Relaxed structures: Fm-3m Pt(100) on I41/amd TiO2(112)

4 cells of Pt(100) on 1 of TiO2(112), with [01-1] along [1-10]; the film is strained by −1.9% and −3.8% in the plane and +4.1% along its normal. The learned potential PET-MAD placed the film on the substrate, for up to three pairs of terminations. DFT then relaxed up to 6 Å on each side of the interface, with the rest of the substrate held and the rest of the film rigid, and the same atoms of each slab alone.

The interface (O32Pt24Ti16), relaxed in r2SCAN+rVV10:
72
Lattice="5.3533 0 0 0 5.4594 0 0 0 43.2" pbc="T T F"
O 5.276 2.22 6.628
O 4.09 4.95 6.629
Ti 4.228 1.005 7.615
Ti 5.136 3.733 7.614
O 0.067 0.151 8.608
O 3.947 2.88 8.609
O 2.679 0.786 8.87
O 1.334 3.515 8.871
Ti 2.595 2.453 9.897
Ti 1.419 5.182 9.894
O 1.326 1.464 10.862
O 2.688 4.193 10.864
O 3.99 2.121 11.247
O 0.023 4.851 11.246
Ti 0 1.102 12.208
Ti 4.015 3.832 12.208
O 4.015 0.102 13.181
O 0 2.831 13.181
O 1.338 0.79 13.569
O 2.677 3.52 13.569
Ti 1.338 2.519 14.541
Ti 2.677 5.249 14.541
O 2.677 1.519 15.514
O 1.338 4.249 15.514
O 0 2.208 15.901
O 4.015 4.937 15.901
Ti 4.015 1.207 16.874
Ti 0 3.937 16.874
O 0 0.207 17.847
O 4.015 2.937 17.847
O 2.677 0.895 18.234
O 1.338 3.625 18.234
Ti 2.677 2.625 19.207
Ti 1.338 5.354 19.207
O 1.316 1.627 20.16
O 2.7 4.357 20.16
O 3.998 2.292 20.579
O 0.017 5.021 20.579
Ti 5.332 1.315 21.537
Ti 4.037 4.045 21.536
O 4.109 0.257 22.579
O 5.261 2.986 22.579
O 1.389 1.094 22.825
O 2.627 3.824 22.825
Ti 2.614 0.105 23.819
Ti 1.403 2.835 23.818
O 2.973 1.869 24.473
O 1.043 4.598 24.473
Pt 0.692 2.295 26.388
Pt 3.41 2.343 26.359
Pt 3.327 5.024 26.385
Pt 0.608 5.073 26.36
Pt 4.707 0.839 28.43
Pt 2.021 0.884 28.446
Pt 1.997 3.615 28.447
Pt 4.664 3.569 28.43
Pt 0.679 2.207 30.481
Pt 3.358 2.205 30.481
Pt 0.66 4.934 30.481
Pt 3.339 4.936 30.48
Pt 2.008 0.84 32.53
Pt 4.685 0.84 32.53
Pt 2.008 3.57 32.53
Pt 4.685 3.57 32.53
Pt 0.669 2.204 34.572
Pt 3.345 2.204 34.572
Pt 0.669 4.934 34.572
Pt 3.345 4.934 34.572
Pt 2.007 0.842 36.567
Pt 4.684 0.842 36.567
Pt 2.007 3.571 36.567
Pt 4.684 3.571 36.567

The strained slab of Fm-3m Pt(100) alone (Pt24), relaxed in r2SCAN+rVV10:
24
Lattice="5.3533 0 0 0 5.4594 0 0 0 24" pbc="T T F"
Pt 0.676 2.209 6.934
Pt 3.353 2.207 6.934
Pt 0.676 4.939 6.934
Pt 3.353 4.936 6.934
Pt 2.015 0.842 8.932
Pt 4.691 0.842 8.933
Pt 2.015 3.571 8.933
Pt 4.691 3.571 8.933
Pt 0.677 2.204 10.963
Pt 3.353 2.203 10.963
Pt 0.677 4.934 10.963
Pt 3.354 4.933 10.963
Pt 2.016 0.836 13.016
Pt 4.693 0.836 13.016
Pt 2.016 3.566 13.016
Pt 4.693 3.566 13.016
Pt 0.677 2.2 15.058
Pt 3.353 2.2 15.058
Pt 0.677 4.93 15.058
Pt 3.353 4.93 15.058
Pt 2.015 0.837 17.053
Pt 4.692 0.837 17.053
Pt 2.015 3.567 17.053
Pt 4.692 3.567 17.053
